Relaxed structures from a DFT study of an adlayer of Me-amd on Ni/Si-terminated NiSi(010) (axes b < a < c)

They can include metastable forms and reference structures, such as a clean host or a free molecule. Learned potentials proposed many of the starting structures, and made any amorphous part.

A slab (C16H36N8Ni60Si60), relaxed in rev-vdW-DF2 with the first 48 atoms held:
180
Lattice="15.2252 0 0 -4.7476 11.3801 0 0 0 25" pbc="T T F"
Ni 6.304 1.151 6
Ni 13.917 1.151 6
Ni 0.941 2.584 6
Ni 8.554 2.584 6
Si 3.21 2.788 6
Si 10.822 2.788 6
Si -1.292 3.429 6
Si 6.32 3.429 6
Ni 2.184 4.944 6
Ni 9.797 4.944 6
Ni 4.434 6.378 6
Ni 12.046 6.378 6
Si -0.91 6.582 6
Si 6.702 6.582 6
Si 2.2 7.222 6
Si 9.813 7.222 6
Ni -1.936 8.738 6
Ni 5.677 8.738 6
Ni 0.314 10.171 6
Ni 7.926 10.171 6
Si 2.582 10.375 6
Si 10.195 10.375 6
Si -1.92 11.015 6
Si 5.693 11.015 6
Si 4.785 0.365 7.682
Si 12.397 0.365 7.682
Si 0.283 1.005 7.682
Si 7.895 1.005 7.682
Ni 2.552 1.209 7.682
Ni 10.164 1.209 7.682
Ni 4.801 2.643 7.682
Ni 12.414 2.643 7.682
Si 0.665 4.158 7.682
Si 8.277 4.158 7.682
Si 3.775 4.798 7.682
Si 11.388 4.798 7.682
Ni -1.569 5.003 7.682
Ni 6.044 5.003 7.682
Ni 0.681 6.436 7.682
Ni 8.294 6.436 7.682
Si 4.157 7.952 7.682
Si 11.77 7.952 7.682
Si -0.345 8.592 7.682
Si 7.268 8.592 7.682
Ni 1.924 8.796 7.682
Ni 9.537 8.796 7.682
Ni -3.439 10.229 7.682
Ni 4.174 10.229 7.682
Ni -1.95 8.735 9.304
Ni 7.922 10.157 9.331
Si 10.172 10.358 9.325
Si -1.912 11.025 9.334
Ni 6.292 1.142 9.392
Ni 13.898 1.144 9.357
Ni 0.929 2.589 9.393
Ni 8.556 2.579 9.385
Si 3.205 2.767 9.361
Si 10.828 2.761 9.365
Si -1.314 3.423 9.357
Si 6.301 3.429 9.374
Ni 2.179 4.94 9.395
Ni 9.798 4.936 9.393
Ni 4.434 6.38 9.389
Ni 12.045 6.369 9.377
Si -0.908 6.584 9.364
Si 6.707 6.565 9.377
Si 2.16 7.219 9.369
Si 9.805 7.214 9.359
Ni 5.685 8.735 9.392
Ni 0.304 10.151 9.357
Si 2.568 10.356 9.356
Si 5.682 11.02 9.37
Ni -3.424 10.227 10.929
Si 4.7 0.357 10.998
Si 12.39 0.353 11.015
Si 0.328 0.934 10.965
Si 7.963 0.948 10.982
Si 0.587 4.228 11.002
Si 8.228 4.196 10.992
Si 3.852 4.739 10.978
Si 11.44 4.746 11.009
Si 4.071 8.015 10.98
Si 11.769 7.983 11.003
Si -0.415 8.602 11.024
Si 7.349 8.605 11.024
Ni 2.571 1.202 11.083
Ni 10.219 1.187 11.106
Ni 4.79 2.631 11.092
Ni 12.406 2.633 11.084
Ni -1.561 5.008 11.071
Ni 6.094 4.976 11.143
Ni 0.625 6.502 11.119
Ni 8.287 6.465 11.095
Ni 1.874 8.774 11.092
Ni 9.593 8.774 11.068
Ni 4.149 10.261 11.063
Ni 6.303 1.009 12.412
Ni 0.895 2.575 12.429
Ni 8.52 2.558 12.442
Ni 2.18 4.933 12.398
Ni 9.777 4.862 12.448
Ni 4.418 6.37 12.401
Ni 5.638 8.737 12.398
Ni 13.962 1.059 12.471
Ni 11.958 6.361 12.492
Ni 0.144 10.168 12.533
Si -1.286 3.3 12.647
Ni -2.033 8.748 12.595
Ni 7.989 10.164 12.553
Si 3.157 2.896 12.67
Si 10.797 2.855 12.7
Si 6.336 3.245 12.678
Si -1.059 6.711 12.669
Si 6.654 6.727 12.658
Si 9.807 7.102 12.704
Si 2.307 7.188 12.682
Si 2.42 10.309 12.665
Si 10.271 10.442 12.675
Si 5.848 10.93 12.685
Si -1.993 10.996 12.76
N 13.473 3.69 14.407
H -0.022 4.839 14.414
H 8.27 0.449 14.504
N 3.633 2.673 14.467
N 11.339 2.71 14.489
N 5.875 3.423 14.495
N 7.071 6.876 14.488
N 9.341 7.536 14.464
N 2.212 7.616 14.505
N 2.777 9.898 14.451
H 1.586 2.274 14.631
H 9.379 2.085 14.702
H 7.779 4.264 14.708
H 2.077 5.543 14.682
H 5.138 6.123 14.749
H 11.406 7.753 14.699
C 4.785 2.919 15.106
C 12.44 3.179 15.09
C -0.694 4.377 15.149
C 8.152 7.423 15.072
C 2.456 8.781 15.12
C 3.161 11.082 15.222
C 2.488 2.219 15.269
C 10.268 2.195 15.341
C 7.043 3.735 15.33
C 2.029 6.428 15.345
C 5.837 6.792 15.283
C 10.492 7.984 15.266
H 5.341 7.775 15.368
H 10.473 9.075 15.428
H 2.596 1.166 15.578
H 7.529 2.822 15.711
H 7.048 0.149 15.754
H 10.52 1.204 15.755
H -0.089 3.683 15.758
H -1.107 5.175 15.787
H 1.052 6.432 15.854
H 3.968 10.855 15.936
H 2.834 6.327 16.093
H 2.326 2.862 16.15
H 10.013 2.892 16.155
H 6.77 4.374 16.184
H 10.542 7.454 16.231
H 6.026 6.383 16.288
C 7.997 7.984 16.466
C 4.851 2.612 16.584
C 12.5 3.144 16.597
H 7.016 8.465 16.568
C 2.384 8.833 16.627
H 8.762 8.737 16.677
H 4.267 1.715 16.817
H 5.879 2.445 16.917
H 12.095 2.197 16.976
H 13.523 3.248 16.966
H 11.896 3.96 17.03
H 1.632 8.135 17.008
H 2.123 9.837 16.977
H 3.353 8.562 17.08
H 4.435 3.442 17.181
H 8.069 7.198 17.236

A slab (C16H36N8Ni60Si60), relaxed in rev-vdW-DF2 with the first 48 atoms held:
180
Lattice="15.2252 0 0 -4.7476 11.3801 0 0 0 25" pbc="T T F"
Ni 6.304 1.151 6
Ni 13.917 1.151 6
Ni 0.941 2.584 6
Ni 8.554 2.584 6
Si 3.21 2.788 6
Si 10.822 2.788 6
Si -1.292 3.429 6
Si 6.32 3.429 6
Ni 2.184 4.944 6
Ni 9.797 4.944 6
Ni 4.434 6.378 6
Ni 12.046 6.378 6
Si -0.91 6.582 6
Si 6.702 6.582 6
Si 2.2 7.222 6
Si 9.813 7.222 6
Ni -1.936 8.738 6
Ni 5.677 8.738 6
Ni 0.314 10.171 6
Ni 7.926 10.171 6
Si 2.582 10.375 6
Si 10.195 10.375 6
Si -1.92 11.015 6
Si 5.693 11.015 6
Si 4.785 0.365 7.682
Si 12.397 0.365 7.682
Si 0.283 1.005 7.682
Si 7.895 1.005 7.682
Ni 2.552 1.209 7.682
Ni 10.164 1.209 7.682
Ni 4.801 2.643 7.682
Ni 12.414 2.643 7.682
Si 0.665 4.158 7.682
Si 8.277 4.158 7.682
Si 3.775 4.798 7.682
Si 11.388 4.798 7.682
Ni -1.569 5.003 7.682
Ni 6.044 5.003 7.682
Ni 0.681 6.436 7.682
Ni 8.294 6.436 7.682
Si 4.157 7.952 7.682
Si 11.77 7.952 7.682
Si -0.345 8.592 7.682
Si 7.268 8.592 7.682
Ni 1.924 8.796 7.682
Ni 9.537 8.796 7.682
Ni -3.439 10.229 7.682
Ni 4.174 10.229 7.682
Ni -1.95 8.735 9.304
Ni 7.922 10.157 9.331
Si 10.171 10.358 9.325
Si -1.912 11.025 9.334
Ni 6.292 1.142 9.392
Ni 13.898 1.144 9.357
Ni 0.929 2.589 9.393
Ni 8.556 2.578 9.385
Si 3.205 2.766 9.361
Si 10.828 2.761 9.365
Si -1.314 3.423 9.357
Si 6.301 3.429 9.374
Ni 2.179 4.94 9.395
Ni 9.798 4.936 9.393
Ni 4.434 6.38 9.389
Ni 12.045 6.368 9.377
Si -0.908 6.583 9.364
Si 6.707 6.565 9.377
Si 2.16 7.219 9.369
Si 9.805 7.214 9.359
Ni 5.685 8.735 9.393
Ni 0.304 10.151 9.357
Si 2.568 10.355 9.356
Si 5.682 11.02 9.37
Ni -3.423 10.227 10.929
Si 4.701 0.357 10.998
Si 12.39 0.353 11.015
Si 0.328 0.934 10.965
Si 7.963 0.948 10.982
Si 0.587 4.228 11.002
Si 8.228 4.196 10.992
Si 3.852 4.739 10.978
Si 11.44 4.746 11.009
Si 4.071 8.014 10.98
Si 11.769 7.983 11.003
Si -0.415 8.602 11.024
Si 7.349 8.605 11.024
Ni 2.571 1.202 11.083
Ni 10.219 1.187 11.106
Ni 4.79 2.631 11.092
Ni 12.406 2.633 11.084
Ni -1.561 5.008 11.071
Ni 6.094 4.976 11.143
Ni 0.625 6.502 11.12
Ni 8.287 6.465 11.095
Ni 1.874 8.774 11.092
Ni 9.594 8.774 11.068
Ni 4.15 10.261 11.064
Ni 6.304 1.009 12.412
Ni 0.895 2.575 12.428
Ni 8.52 2.558 12.442
Ni 2.18 4.933 12.398
Ni 9.777 4.862 12.448
Ni 4.418 6.37 12.401
Ni 5.638 8.737 12.398
Ni 13.962 1.058 12.471
Ni 11.958 6.361 12.492
Ni 0.145 10.168 12.533
Si -1.286 3.3 12.647
Ni -2.034 8.748 12.595
Ni 7.989 10.163 12.552
Si 3.157 2.895 12.67
Si 10.797 2.855 12.7
Si 6.336 3.245 12.679
Si -1.059 6.711 12.669
Si 6.655 6.727 12.658
Si 9.808 7.102 12.704
Si 2.308 7.187 12.683
Si 2.42 10.308 12.665
Si 10.272 10.442 12.675
Si 5.849 10.93 12.685
Si -1.993 10.996 12.76
N 13.473 3.691 14.407
H -0.02 4.836 14.413
H 8.279 0.446 14.5
N 3.632 2.672 14.467
N 11.339 2.712 14.489
N 5.874 3.422 14.496
N 7.072 6.876 14.488
N 9.342 7.535 14.464
N 2.212 7.616 14.505
N 2.78 9.897 14.451
H 1.586 2.274 14.631
H 9.379 2.088 14.702
H 7.777 4.265 14.71
H 2.073 5.544 14.684
H 11.408 7.746 14.701
H 5.14 6.121 14.751
C 4.785 2.917 15.105
C 12.44 3.181 15.09
C -0.693 4.377 15.149
C 8.153 7.423 15.072
C 2.46 8.781 15.12
C 3.171 11.08 15.219
C 2.487 2.217 15.269
C 10.268 2.199 15.342
C 7.042 3.733 15.331
C 2.027 6.429 15.346
C 5.838 6.79 15.284
C 10.493 7.982 15.266
H 5.341 7.773 15.369
H 10.478 9.073 15.426
H 2.595 1.163 15.576
H 7.529 2.82 15.71
H 7.061 0.149 15.755
H 10.519 1.209 15.758
H -0.089 3.682 15.759
H -1.104 5.176 15.785
H 1.05 6.436 15.855
H 3.981 10.852 15.93
H 2.832 6.327 16.094
H 2.326 2.859 16.15
H 10.012 2.899 16.154
H 6.769 4.37 16.186
H 10.541 7.454 16.232
H 6.028 6.382 16.289
C 8 7.985 16.466
C 4.853 2.607 16.583
C 12.499 3.148 16.597
H 7.015 8.456 16.574
C 2.39 8.83 16.627
H 8.759 8.745 16.671
H 4.263 1.714 16.817
H 5.881 2.431 16.912
H 12.093 2.204 16.978
H 13.522 3.252 16.966
H 11.897 3.967 17.028
H 1.619 8.15 17.005
H 2.157 9.838 16.982
H 3.351 8.529 17.078
H 4.445 3.439 17.183
H 8.085 7.2 17.237

A slab (C16H36N8Ni60Si60), relaxed in rev-vdW-DF2 with the first 48 atoms held:
180
Lattice="15.2252 0 0 -4.7476 11.3801 0 0 0 25" pbc="T T F"
Ni 6.304 1.151 6
Ni 13.917 1.151 6
Ni 0.941 2.584 6
Ni 8.554 2.584 6
Si 3.21 2.788 6
Si 10.822 2.788 6
Si -1.292 3.429 6
Si 6.32 3.429 6
Ni 2.184 4.944 6
Ni 9.797 4.944 6
Ni 4.434 6.378 6
Ni 12.046 6.378 6
Si -0.91 6.582 6
Si 6.702 6.582 6
Si 2.2 7.222 6
Si 9.813 7.222 6
Ni -1.936 8.738 6
Ni 5.677 8.738 6
Ni 0.314 10.171 6
Ni 7.926 10.171 6
Si 2.582 10.375 6
Si 10.195 10.375 6
Si -1.92 11.015 6
Si 5.693 11.015 6
Si 4.785 0.365 7.682
Si 12.397 0.365 7.682
Si 0.283 1.005 7.682
Si 7.895 1.005 7.682
Ni 2.552 1.209 7.682
Ni 10.164 1.209 7.682
Ni 4.801 2.643 7.682
Ni 12.414 2.643 7.682
Si 0.665 4.158 7.682
Si 8.277 4.158 7.682
Si 3.775 4.798 7.682
Si 11.388 4.798 7.682
Ni -1.569 5.003 7.682
Ni 6.044 5.003 7.682
Ni 0.681 6.436 7.682
Ni 8.294 6.436 7.682
Si 4.157 7.952 7.682
Si 11.77 7.952 7.682
Si -0.345 8.592 7.682
Si 7.268 8.592 7.682
Ni 1.924 8.796 7.682
Ni 9.537 8.796 7.682
Ni -3.439 10.229 7.682
Ni 4.174 10.229 7.682
Ni 6.289 1.15 9.347
Si 6.679 6.574 9.334
Si 9.814 7.227 9.348
Ni 13.916 1.145 9.38
Ni 0.948 2.566 9.35
Ni 8.541 2.573 9.39
Si 3.217 2.755 9.371
Si 10.809 2.776 9.359
Si -1.323 3.429 9.363
Si 6.3 3.424 9.355
Ni 2.178 4.927 9.391
Ni 9.796 4.934 9.362
Ni 4.421 6.378 9.377
Ni 12.05 6.363 9.35
Si -0.91 6.566 9.355
Si 2.186 7.205 9.354
Ni -1.946 8.732 9.391
Ni 5.666 8.748 9.355
Ni 0.314 10.164 9.362
Ni 7.92 10.178 9.395
Si 2.593 10.355 9.363
Si 10.194 10.356 9.369
Si -1.94 11.02 9.379
Si 5.675 11.025 9.364
Si 4.766 0.384 10.991
Si 12.346 0.43 11.012
Si 7.897 0.94 10.992
Si 0.345 0.978 10.998
Si 0.582 4.161 10.97
Si 8.218 4.201 10.994
Si 3.842 4.757 10.996
Si 11.416 4.782 11.014
Ni 8.296 6.446 10.974
Si 11.69 7.947 10.993
Si 4.128 8.006 11.009
Si -0.281 8.538 10.981
Si 7.31 8.536 10.978
Ni 10.157 1.196 11.098
Ni 4.789 2.651 11.095
Ni 12.382 2.687 11.078
Ni -1.557 4.998 11.078
Ni 6.073 4.999 11.068
Ni 0.656 6.439 11.077
Ni 1.956 8.778 11.061
Ni 9.563 8.778 11.09
Ni -3.457 10.236 11.094
Ni 4.171 10.262 11.087
Ni 2.605 1.175 11.156
Ni 8.42 2.567 12.446
Ni 2.153 4.872 12.377
Ni -1.95 8.625 12.395
Ni 7.914 10.152 12.431
Ni 6.276 1.075 12.496
Ni 13.915 1.133 12.451
Ni 0.933 2.571 12.476
Ni 9.762 4.888 12.472
Ni 4.407 6.381 12.459
Ni 12 6.36 12.513
Ni 5.687 8.735 12.472
Ni 0.264 10.136 12.457
Si 6.669 6.7 12.649
Si 2.218 7.089 12.644
Si 10.661 2.782 12.661
Si 3.184 2.89 12.699
Si 6.288 3.322 12.696
Si -1.179 3.364 12.69
Si -0.94 6.635 12.709
Si 9.832 7.13 12.716
Si 2.498 10.439 12.693
Si 10.159 10.477 12.69
Si -1.906 10.844 12.685
Si 5.804 10.997 12.705
N 11.036 2.359 14.436
N 1.767 7.399 14.43
N 10.41 0.091 14.51
N 3.625 3.013 14.523
N 5.856 3.779 14.452
H 11.977 4.207 14.491
N -0.432 6.55 14.513
H 3.523 8.502 14.494
N 10.64 10.215 14.479
N -2.33 10.92 14.515
H 7.904 4.172 14.579
H 5.494 9.405 14.74
H 8.575 9.966 14.671
H 4.299 0.417 14.789
H 1.729 2.168 14.801
H -2.475 6.217 14.765
C 10.669 1.261 15.11
C 4.701 3.579 15.099
C 0.713 6.917 15.105
C -3.412 10.376 15.105
C 11.502 3.519 15.2
C 7.011 4.282 15.213
C 2.885 7.954 15.197
C 9.483 9.786 15.278
C -1.128 11.129 15.337
C 2.424 2.823 15.352
H 6.906 5.355 15.449
C -1.559 6.197 15.382
C 5.412 10.31 15.37
H 1.892 3.775 15.528
H 9.514 8.705 15.5
H -0.577 10.186 15.507
H 10.674 4.068 15.684
H 3.511 7.168 15.66
H -1.448 5.185 15.806
H 4.401 10.338 15.808
H 12.252 3.225 15.951
H 2.533 8.659 15.966
H 7.172 3.701 16.136
H -1.696 6.93 16.194
H 6.165 10.222 16.169
H 9.394 10.37 16.209
H 3.371 0.21 16.305
H 2.665 2.349 16.316
C 4.594 4.033 16.535
C -3.295 9.911 16.537
C 10.552 1.339 16.613
C 0.817 6.786 16.607
H 5.285 4.856 16.74
H 11.251 9.073 16.729
H 3.578 4.376 16.76
H -2.274 9.579 16.756
H 10.354 2.364 16.942
H 1.859 6.679 16.924
H 9.737 0.701 16.973
H 0.257 5.912 16.961
H 11.481 1.001 17.104
H 0.403 7.673 17.118
H 4.832 3.212 17.233
H -3.546 10.717 17.249

A slab (C20H45N10Ni60Si60), relaxed in rev-vdW-DF2 with the first 48 atoms held:
195
Lattice="15.2252 0 0 -4.7476 11.3801 0 0 0 25" pbc="T T F"
Ni 6.304 1.151 6
Ni 13.917 1.151 6
Ni 0.941 2.584 6
Ni 8.554 2.584 6
Si 3.21 2.788 6
Si 10.822 2.788 6
Si -1.292 3.429 6
Si 6.32 3.429 6
Ni 2.184 4.944 6
Ni 9.797 4.944 6
Ni 4.434 6.378 6
Ni 12.046 6.378 6
Si -0.91 6.582 6
Si 6.702 6.582 6
Si 2.2 7.222 6
Si 9.813 7.222 6
Ni -1.936 8.738 6
Ni 5.677 8.738 6
Ni 0.314 10.171 6
Ni 7.926 10.171 6
Si 2.582 10.375 6
Si 10.195 10.375 6
Si -1.92 11.015 6
Si 5.693 11.015 6
Si 4.785 0.365 7.682
Si 12.397 0.365 7.682
Si 0.283 1.005 7.682
Si 7.895 1.005 7.682
Ni 2.552 1.209 7.682
Ni 10.164 1.209 7.682
Ni 4.801 2.643 7.682
Ni 12.414 2.643 7.682
Si 0.665 4.158 7.682
Si 8.277 4.158 7.682
Si 3.775 4.798 7.682
Si 11.388 4.798 7.682
Ni -1.569 5.003 7.682
Ni 6.044 5.003 7.682
Ni 0.681 6.436 7.682
Ni 8.294 6.436 7.682
Si 4.157 7.952 7.682
Si 11.77 7.952 7.682
Si -0.345 8.592 7.682
Si 7.268 8.592 7.682
Ni 1.924 8.796 7.682
Ni 9.537 8.796 7.682
Ni -3.439 10.229 7.682
Ni 4.174 10.229 7.682
Ni 6.277 1.161 9.338
Ni 0.957 2.566 9.347
Si 10.8 2.774 9.345
Si -1.305 3.424 9.35
Si -0.918 6.572 9.347
Si 2.185 7.198 9.344
Si 2.576 10.36 9.345
Si 5.685 11.002 9.346
Ni 13.927 1.141 9.37
Ni 8.531 2.574 9.375
Si 3.223 2.746 9.379
Si 6.278 3.446 9.38
Ni 2.179 4.922 9.384
Ni 9.782 4.95 9.379
Ni 4.438 6.37 9.387
Ni 12.039 6.378 9.378
Si 6.707 6.548 9.374
Si 9.787 7.237 9.375
Ni -1.947 8.745 9.388
Ni 5.682 8.725 9.39
Ni 0.302 10.165 9.357
Ni 7.94 10.166 9.39
Si 10.211 10.347 9.382
Si -1.947 11.032 9.383
Si 4.757 0.38 10.983
Si 12.34 0.429 10.976
Si 7.892 0.926 10.955
Si 0.354 0.994 10.995
Ni 12.398 2.676 11.04
Si 0.591 4.161 10.969
Si 8.205 4.195 10.968
Si 11.445 4.739 10.963
Si 3.841 4.752 10.985
Si 4.083 8.005 10.979
Si 11.715 7.988 10.989
Si -0.296 8.541 10.983
Si 7.346 8.544 10.988
Ni 1.934 8.785 11.039
Ni 10.152 1.181 11.058
Ni 4.787 2.65 11.118
Ni -1.541 4.996 11.061
Ni 0.656 6.442 11.059
Ni 8.285 6.445 11.109
Ni -3.442 10.256 11.122
Ni 4.16 10.26 11.054
Ni 2.608 1.176 11.178
Ni 6.071 4.993 11.177
Ni 9.589 8.776 11.157
Ni 13.895 1.173 12.4
Ni 8.445 2.546 12.389
Ni 9.797 4.805 12.407
Ni 2.163 4.888 12.373
Ni 12.008 6.341 12.432
Ni 4.374 6.397 12.448
Ni -1.946 8.625 12.435
Ni 5.66 8.745 12.385
Ni 7.922 10.178 12.412
Ni 6.285 1.045 12.467
Ni 0.936 2.587 12.484
Ni 0.265 10.137 12.46
Si 10.693 2.731 12.632
Si 2.194 7.111 12.64
Si 3.192 2.906 12.724
Si 6.318 3.277 12.714
Si -1.186 3.384 12.7
Si -0.941 6.62 12.683
Si 6.649 6.722 12.687
Si 9.835 7.039 12.692
Si 2.508 10.425 12.674
Si 10.157 10.54 12.684
Si -1.897 10.846 12.732
Si 5.804 10.99 12.658
N 10.974 2.335 14.442
N 1.71 7.454 14.42
N 10.421 0.05 14.481
H 11.648 4.291 14.516
N -0.416 6.454 14.478
N 7.114 6.672 14.519
N 9.401 7.284 14.51
H 3.456 8.575 14.476
N 10.576 10.657 14.527
N 3.647 2.998 14.563
H 8.065 3.296 14.631
N 5.983 3.377 14.563
H 5.051 6.371 14.643
H 5.53 9.364 14.641
N -2.309 11.017 14.565
H 1.584 2.666 14.739
H -2.38 5.839 14.671
H 11.397 7.886 14.666
H 8.528 10.257 14.674
H -0.231 10.89 14.731
C 10.646 1.216 15.102
C 0.678 6.922 15.089
C 4.81 3.215 15.2
C 11.307 3.526 15.224
C 8.264 6.961 15.15
C 2.752 8.131 15.191
C -3.503 10.917 15.176
C -1.495 5.94 15.318
C 5.902 6.529 15.336
C 10.596 7.525 15.328
C 5.479 10.241 15.314
C 9.33 10.681 15.308
C 2.423 2.995 15.379
C 7.225 3.309 15.35
C -1.099 11.005 15.403
H 13.778 0.336 15.555
H 2.173 4.011 15.735
H -1.256 4.942 15.725
H 10.426 3.942 15.751
H 10.953 6.597 15.807
H 3.32 7.434 15.832
H 2.33 8.941 15.808
H 4.495 10.242 15.811
H 7.277 2.384 15.949
H 12.111 3.322 15.95
H 5.695 7.439 15.923
H 3.781 0.566 15.959
H 7.358 4.184 16.008
H 5.948 5.667 16.015
H -1.753 6.633 16.137
H 10.412 8.274 16.113
H 6.277 10.132 16.069
H -1.099 10.156 16.108
H 2.497 2.316 16.242
H 9.404 10.088 16.234
C 10.546 1.265 16.608
C 0.731 6.862 16.598
C 4.779 3.29 16.71
C 8.301 6.949 16.662
C -3.58 11.123 16.672
H 0.366 0.455 16.914
H 9.812 0.543 16.981
H 10.252 2.261 16.955
H 4.003 3.996 17.042
H 0.291 5.927 16.966
H 9.194 6.421 17.023
H 1.756 6.929 16.973
H 0.156 7.694 17.043
H 2.101 0.129 17.087
H 11.518 1.026 17.076
H 5.734 3.609 17.131
H 7.423 6.471 17.101
H 8.352 7.979 17.057
H 4.532 2.31 17.152
H -3.814 10.179 17.194

A slab (C20H45N10Ni60Si60), relaxed in rev-vdW-DF2 with the first 48 atoms held:
195
Lattice="15.2252 0 0 -4.7476 11.3801 0 0 0 25" pbc="T T F"
Ni 6.304 1.151 6
Ni 13.917 1.151 6
Ni 0.941 2.584 6
Ni 8.554 2.584 6
Si 3.21 2.788 6
Si 10.822 2.788 6
Si -1.292 3.429 6
Si 6.32 3.429 6
Ni 2.184 4.944 6
Ni 9.797 4.944 6
Ni 4.434 6.378 6
Ni 12.046 6.378 6
Si -0.91 6.582 6
Si 6.702 6.582 6
Si 2.2 7.222 6
Si 9.813 7.222 6
Ni -1.936 8.738 6
Ni 5.677 8.738 6
Ni 0.314 10.171 6
Ni 7.926 10.171 6
Si 2.582 10.375 6
Si 10.195 10.375 6
Si -1.92 11.015 6
Si 5.693 11.015 6
Si 4.785 0.365 7.682
Si 12.397 0.365 7.682
Si 0.283 1.005 7.682
Si 7.895 1.005 7.682
Ni 2.552 1.209 7.682
Ni 10.164 1.209 7.682
Ni 4.801 2.643 7.682
Ni 12.414 2.643 7.682
Si 0.665 4.158 7.682
Si 8.277 4.158 7.682
Si 3.775 4.798 7.682
Si 11.388 4.798 7.682
Ni -1.569 5.003 7.682
Ni 6.044 5.003 7.682
Ni 0.681 6.436 7.682
Ni 8.294 6.436 7.682
Si 4.157 7.952 7.682
Si 11.77 7.952 7.682
Si -0.345 8.592 7.682
Si 7.268 8.592 7.682
Ni 1.924 8.796 7.682
Ni 9.537 8.796 7.682
Ni -3.439 10.229 7.682
Ni 4.174 10.229 7.682
Ni 13.873 1.197 9.314
Si 3.195 2.784 9.346
Si 2.18 7.193 9.331
Si 9.808 7.168 9.321
Ni -1.932 8.717 9.32
Ni 0.332 10.15 9.305
Si 10.097 10.413 9.267
Si -1.847 11.012 9.282
Ni 6.292 1.136 9.387
Ni 0.905 2.596 9.401
Ni 8.58 2.578 9.369
Si 10.879 2.751 9.409
Si 6.297 3.425 9.374
Si -1.331 3.484 9.421
Ni 2.17 4.933 9.387
Ni 9.833 4.906 9.415
Ni 12.062 6.34 9.38
Ni 4.431 6.374 9.39
Si -0.913 6.556 9.375
Si 6.698 6.551 9.368
Ni 5.663 8.729 9.395
Ni 7.878 10.178 9.406
Si 2.612 10.373 9.364
Si 5.662 11.013 9.383
Ni -3.452 10.252 10.732
Si 11.717 7.979 10.926
Si 4.689 0.313 11.004
Si 0.235 0.937 10.985
Si 7.961 0.953 10.951
Ni 2.559 1.182 10.964
Si 0.625 4.214 11.035
Si 8.218 4.192 10.966
Si 3.846 4.747 10.987
Si 4.057 8.011 11.003
Si 7.317 8.529 10.985
Si -0.379 8.679 11.03
Ni 9.565 8.738 10.976
Ni 1.887 8.801 10.951
Si 12.5 0.442 11.096
Ni 10.22 1.177 11.11
Ni 4.784 2.61 11.075
Si 11.511 4.781 11.067
Ni 8.289 6.443 11.082
Ni 0.622 6.507 11.079
Ni 12.47 2.675 11.206
Ni 6.079 4.982 11.158
Ni 4.134 10.263 11.184
Ni -1.48 5.005 11.295
Ni 6.302 0.99 12.398
Ni 1.012 2.504 12.383
Ni 8.442 2.556 12.404
Ni 2.201 4.898 12.435
Ni 9.791 4.851 12.406
Ni 4.384 6.386 12.446
Ni 5.657 8.723 12.416
Ni -2.161 8.853 12.442
Ni 8.017 10.092 12.419
Ni 12.054 6.457 12.512
Si 10.366 10.302 12.537
Si 2.219 7.158 12.62
Si 10.68 2.77 12.68
Si 3.212 2.87 12.675
Si 6.295 3.237 12.664
Si 6.651 6.702 12.669
Si 9.848 7.1 12.652
Ni 0.069 10.222 12.67
Si 2.328 10.261 12.695
Si 5.894 10.965 12.682
Si -2.076 11.069 12.683
Ni 14.048 0.95 12.78
Si -1.1 3.222 12.812
Si -0.9 6.949 12.772
N 1.478 9.448 14.126
C 1.4 7.929 14.233
N 0.027 7.408 14.257
N 9.375 7.445 14.449
N 10.36 0.072 14.477
N 10.803 2.393 14.505
N 3.643 2.634 14.482
N 5.912 3.265 14.507
N 7.127 6.698 14.486
H -0.361 5.277 14.65
H 11.423 7.816 14.593
H 5.443 9.381 14.633
N 13.733 1.066 14.726
H 1.57 2.452 14.656
N -1.185 3.354 14.653
H 7.844 4.022 14.737
H 11.452 4.371 14.694
H 5.198 5.91 14.703
H 8.546 10.409 14.824
C 10.436 1.253 15.113
C 4.817 2.769 15.112
C 8.229 7.177 15.093
H 1.559 11.276 15.136
C 2.463 2.269 15.282
C 7.143 3.389 15.3
C 10.958 3.61 15.316
C 5.943 6.441 15.32
C 10.546 7.825 15.258
H -1.168 8.884 15.261
C 5.285 10.267 15.278
C 13.885 2.206 15.368
H 7.63 2.408 15.444
C -0.773 4.554 15.36
H 2.276 6.328 15.392
H -1.717 7.207 15.414
C 2.204 7.426 15.441
C -0.817 7.839 15.374
H 3.228 7.831 15.405
C 1.409 10.212 15.384
H 2.461 1.197 15.544
C 8.819 11.229 15.508
H 9.984 4.029 15.627
H 4.23 10.259 15.597
H 5.47 7.374 15.666
H 10.451 8.842 15.669
H -1.615 5.036 15.892
H 0.429 10.111 15.875
H 9.755 10.948 16.029
H 0.027 4.347 16.091
H 10.728 7.106 16.076
H 2.188 9.908 16.108
H 2.385 2.89 16.189
H 11.575 3.425 16.207
H 6.185 5.819 16.195
H 5.938 10.172 16.162
H 6.952 3.848 16.283
H -0.294 7.735 16.341
H 8.018 11.308 16.267
H 1.758 7.701 16.412
C 10.062 1.289 16.577
C 4.918 2.339 16.556
C 8.154 7.442 16.58
H 9.19 0.648 16.765
H 4.178 1.567 16.788
H 5.912 1.929 16.772
H 9.82 2.302 16.911
C 13.966 2.269 16.875
H 7.165 7.824 16.857
H 8.902 8.173 16.899
H 10.882 0.912 17.212
H -0.22 2.087 17.207
H 4.749 3.187 17.241
H 8.323 6.515 17.156
H 13.345 1.496 17.342
H 13.662 3.244 17.271
